Relaxed structures: Fm-3m CaS(100) on P21/c TaON(111)

6 cells of CaS(100) on 2 of TaON(111), with [011] along [10-1]; the film is strained by −0.1% and −4.1% in the plane and +0.9% along its normal. The learned potential PET-MAD placed the film on the substrate, for up to three pairs of terminations. DFT then relaxed up to 6 Å on each side of the interface, with the rest of the substrate held and the rest of the film rigid, and the same atoms of each slab alone.

The interface (42 Ca, 56 N, 56 O, 42 S and 56 Ta atoms), relaxed in r2SCAN+rVV10:
252
Lattice="4.0817 6.5724 0 -10.044 6.5724 0 0 0 51.2" pbc="T T F"
O -1.153 1.252 6.659
O -4.134 7.824 6.659
N -7.026 8.486 6.86
N 0.037 8.486 6.86
O -9.031 6.114 6.986
O -1.968 6.114 6.986
N -5.738 5.186 7.08
N 1.325 5.186 7.08
Ta -3.998 6.147 7.608
Ta 3.065 6.147 7.608
Ta -7.304 6.607 7.574
Ta -0.241 6.607 7.574
Ta -2.244 2.42 7.836
Ta 1.749 3.251 7.81
Ta -5.225 8.993 7.836
Ta -1.232 9.823 7.81
O -0.311 3.184 8.224
N -3.519 4.091 8.151
O -3.292 9.756 8.224
N -6.5 10.664 8.151
N -5.484 7.248 8.697
N 1.579 7.248 8.697
O -8.288 7.982 8.883
O -1.226 7.982 8.883
O -7.597 5.623 9.319
O -0.534 5.623 9.319
N -3.35 6.269 9.54
N 3.713 6.269 9.54
O -5.471 3.898 9.762
O 1.592 3.898 9.762
N -2.194 2.898 9.932
N -5.176 9.471 9.932
Ta -0.428 3.874 10.3
Ta -3.572 4.359 10.28
Ta -3.41 10.447 10.3
Ta -6.553 10.932 10.28
Ta -8.65 6.983 10.587
Ta -1.587 6.983 10.587
Ta -4.776 7.443 10.59
Ta 2.287 7.443 10.59
N -0.013 1.858 10.934
N -2.994 8.431 10.934
O -6.759 7.419 11.116
O 0.303 7.419 11.116
N -1.863 5.051 11.341
N -4.844 11.623 11.341
O -4.64 5.738 11.599
O 2.423 5.738 11.599
O -4.044 3.359 12.03
O -7.025 9.931 12.03
N 0.247 4.057 12.269
N -2.734 10.629 12.269
O -1.926 1.705 12.535
O -4.907 8.277 12.535
N -8.681 7.259 12.69
N -1.618 7.259 12.69
Ta -0.031 2.146 13.036
Ta -3.013 8.719 13.036
Ta -6.886 8.227 13.084
Ta 0.177 8.227 13.084
Ta -5.075 4.742 13.329
Ta 1.988 4.742 13.329
Ta -1.202 5.234 13.281
Ta -4.183 11.806 13.281
N -6.47 6.202 13.674
N 0.593 6.202 13.674
O -3.181 5.183 13.829
O -6.162 11.756 13.829
N 1.71 2.832 14.095
N -1.272 9.404 14.095
O -1.063 3.529 14.335
O -4.044 10.102 14.335
O -0.46 1.133 14.771
O -3.441 7.705 14.771
N -6.213 8.403 15.01
N 0.85 8.403 15.01
O -8.386 6.051 15.276
O -1.323 6.051 15.276
N -5.097 5.033 15.431
N 1.966 5.033 15.431
Ta -3.302 6.001 15.825
Ta -6.491 6.493 15.777
Ta 0.572 6.493 15.777
Ta -6.283 12.574 15.825
Ta -7.662 9.58 16.022
Ta -0.599 9.58 16.022
Ta -1.491 2.516 16.07
Ta -4.472 9.089 16.07
N -2.885 3.976 16.415
N -5.866 10.548 16.415
O 0.403 2.958 16.571
O -2.578 9.53 16.571
N -4.75 7.178 16.837
N 2.313 7.178 16.837
O -7.523 7.876 17.076
O -0.46 7.876 17.076
O -6.919 5.479 17.512
O 0.143 5.479 17.512
N -2.629 6.177 17.751
N -5.61 12.75 17.751
O -4.802 3.826 18.017
O 2.261 3.826 18.017
N -1.513 2.807 18.172
N -4.494 9.38 18.172
Ta -2.907 4.267 18.518
Ta -5.888 10.839 18.518
Ta 0.282 3.775 18.566
Ta -2.699 10.348 18.566
Ta -1.096 0.782 18.763
Ta -7.951 6.863 18.811
Ta -0.888 6.863 18.811
Ta -4.077 7.354 18.763
N 0.699 1.75 19.156
N -2.282 8.322 19.156
O -6.056 7.304 19.312
O 1.007 7.304 19.312
N -1.166 4.952 19.578
N -4.147 11.525 19.578
O -3.939 5.65 19.817
O 3.124 5.65 19.817
O -6.323 9.823 20.217
O -3.34 3.279 20.278
N 0.937 3.973 20.489
N -2.022 10.522 20.514
O -1.23 1.61 20.73
O -4.188 8.16 20.751
N -7.965 7.128 20.901
N -0.917 7.161 20.927
Ta 0.668 2.026 21.236
Ta -6.177 8.117 21.245
Ta 0.876 8.148 21.303
Ta -2.305 8.605 21.289
Ta 2.625 4.635 21.495
Ta -7.544 5.118 21.516
Ta -0.505 5.147 21.541
Ta -4.385 4.624 21.604
N -5.761 6.09 21.936
N 1.276 6.137 21.881
O -5.484 11.645 21.984
O -2.497 5.13 22.124
N -7.606 9.277 22.231
N -0.54 9.307 22.392
O -0.355 3.407 22.535
O -3.365 9.97 22.556
O 0.286 1.025 22.893
O -2.705 7.598 23.023
N -5.484 8.32 23.146
N -2.479 1.77 23.201
N 2.554 4.871 23.577
O -7.684 5.869 23.581
O -0.589 5.889 23.624
N -4.422 4.914 23.759
Ta -5.64 12.322 23.891
Ta 1.338 6.511 23.971
Ta -5.791 6.553 24.001
Ta -2.642 5.849 24.088
Ta -6.981 9.481 24.119
Ta -0.652 2.348 24.278
Ta -3.767 8.997 24.315
Ta -3.876 2.917 24.378
N -2.069 3.843 24.739
N -5.255 10.471 24.667
O 1.103 2.829 24.773
N 3.173 6.938 24.9
N -4.041 7.079 25.031
O -2.064 9.454 24.958
O 0.351 7.745 25.249
O -6.879 7.847 25.161
S -3.877 3.675 27.153
S 1.581 4.798 27.198
Ca -1.157 4.245 27.296
S -7.153 5.769 27.302
S -1.788 6.863 27.325
Ca -7.809 8.521 27.266
Ca -5.79 11.879 27.35
S -0.49 1.628 27.42
Ca -4.48 6.475 27.39
Ca 0.911 7.489 27.433
S -5.065 9.165 27.446
Ca -2.394 9.656 27.377
Ca 1.567 4.748 30.14
Ca -0.465 1.501 30.208
Ca -3.818 3.664 30.194
S -1.136 4.222 30.186
Ca -7.167 5.844 30.164
S -4.473 6.385 30.214
Ca -1.784 6.932 30.189
S 0.911 7.503 30.221
S -7.809 8.591 30.168
Ca -5.116 9.144 30.212
S -2.407 9.673 30.215
S -5.79 11.897 30.178
S -0.47 1.472 33.047
S -3.818 3.663 33.047
Ca -1.123 4.21 33.047
S 1.571 4.758 33.047
S -7.166 5.854 33.047
Ca -4.471 6.401 33.047
S -1.777 6.949 33.047
Ca 0.917 7.497 33.047
Ca -7.819 8.592 33.047
S -5.125 9.14 33.047
Ca -2.431 9.688 33.047
Ca -5.779 11.878 33.047
Ca -0.47 1.472 35.915
Ca -3.818 3.663 35.915
S -1.123 4.21 35.915
Ca 1.571 4.758 35.915
Ca -7.166 5.854 35.915
S -4.471 6.401 35.915
Ca -1.777 6.949 35.915
S 0.917 7.497 35.915
S -7.819 8.592 35.915
Ca -5.125 9.14 35.915
S -2.431 9.688 35.915
S -5.779 11.878 35.915
S -0.47 1.472 38.783
S -3.818 3.663 38.783
Ca -1.123 4.21 38.783
S 1.571 4.758 38.783
S -7.166 5.854 38.783
Ca -4.471 6.401 38.783
S -1.777 6.949 38.783
Ca 0.917 7.497 38.783
Ca -7.819 8.592 38.783
S -5.125 9.14 38.783
Ca -2.431 9.688 38.783
Ca -5.779 11.878 38.783
S -1.12 4.213 41.625
S -4.468 6.404 41.625
S 0.921 7.5 41.625
S -7.816 8.595 41.625
S -2.427 9.691 41.625
S -5.775 11.881 41.625
Ca -0.466 1.475 41.657
Ca -3.814 3.666 41.657
Ca 1.575 4.761 41.657
Ca -7.162 5.856 41.657
Ca -1.773 6.952 41.657
Ca -5.121 9.143 41.657
Ca -1.121 4.212 44.44
Ca -4.469 6.402 44.44
Ca 0.92 7.498 44.44
Ca -7.817 8.593 44.44
Ca -2.428 9.688 44.44
Ca -5.776 11.879 44.44
S -0.467 1.474 44.526
S -3.815 3.665 44.526
S 1.574 4.76 44.526
S -7.163 5.856 44.526
S -1.774 6.951 44.526
S -5.122 9.142 44.526

The strained slab of Fm-3m CaS(100) alone (42 Ca and 42 S atoms), relaxed in r2SCAN+rVV10:
84
Lattice="4.0817 6.5724 0 -10.044 6.5724 0 0 0 30.24" pbc="T T F"
S -0.475 1.464 6.509
S -3.823 3.655 6.509
S 1.566 4.75 6.508
S -7.171 5.846 6.509
S -1.782 6.941 6.509
S -5.13 9.132 6.509
Ca -1.128 4.202 6.604
Ca -4.476 6.393 6.605
Ca 0.912 7.488 6.604
Ca -7.824 8.584 6.604
Ca -2.436 9.679 6.604
Ca -5.784 11.87 6.604
Ca -0.475 1.464 9.381
Ca -3.823 3.655 9.381
S -1.129 4.202 9.403
Ca 1.565 4.75 9.381
Ca -7.171 5.845 9.381
S -4.477 6.393 9.403
Ca -1.783 6.941 9.381
S 0.912 7.489 9.403
S -7.825 8.584 9.403
Ca -5.131 9.132 9.381
S -2.436 9.679 9.403
S -5.784 11.87 9.403
S -0.476 1.464 12.25
S -3.824 3.654 12.25
Ca -1.129 4.202 12.25
S 1.565 4.75 12.25
S -7.172 5.845 12.25
Ca -4.477 6.393 12.25
S -1.783 6.941 12.25
Ca 0.912 7.488 12.25
Ca -7.825 8.584 12.25
S -5.131 9.131 12.25
Ca -2.437 9.679 12.25
Ca -5.785 11.87 12.25
Ca -0.476 1.464 15.118
Ca -3.824 3.654 15.118
S -1.129 4.202 15.118
Ca 1.565 4.75 15.118
Ca -7.172 5.845 15.118
S -4.477 6.393 15.118
Ca -1.783 6.941 15.118
S 0.912 7.488 15.118
S -7.825 8.584 15.118
Ca -5.131 9.131 15.118
S -2.437 9.679 15.118
S -5.785 11.87 15.118
S -0.476 1.464 17.986
S -3.824 3.654 17.986
Ca -1.129 4.202 17.986
S 1.565 4.75 17.986
S -7.172 5.845 17.986
Ca -4.477 6.393 17.986
S -1.783 6.941 17.986
Ca 0.912 7.488 17.986
Ca -7.825 8.584 17.986
S -5.131 9.131 17.986
Ca -2.437 9.679 17.986
Ca -5.785 11.87 17.986
S -1.126 4.205 20.828
S -4.474 6.396 20.828
S 0.915 7.491 20.828
S -7.822 8.587 20.828
S -2.433 9.682 20.828
S -5.781 11.873 20.828
Ca -0.472 1.466 20.86
Ca -3.82 3.657 20.86
Ca 1.569 4.753 20.86
Ca -7.168 5.848 20.86
Ca -1.779 6.944 20.86
Ca -5.127 9.134 20.86
Ca -1.127 4.203 23.643
Ca -4.475 6.394 23.643
Ca 0.914 7.489 23.643
Ca -7.823 8.585 23.643
Ca -2.434 9.68 23.643
Ca -5.782 11.871 23.643
S -0.473 1.466 23.729
S -3.821 3.656 23.729
S 1.568 4.752 23.729
S -7.169 5.847 23.729
S -1.78 6.943 23.729
S -5.128 9.133 23.729
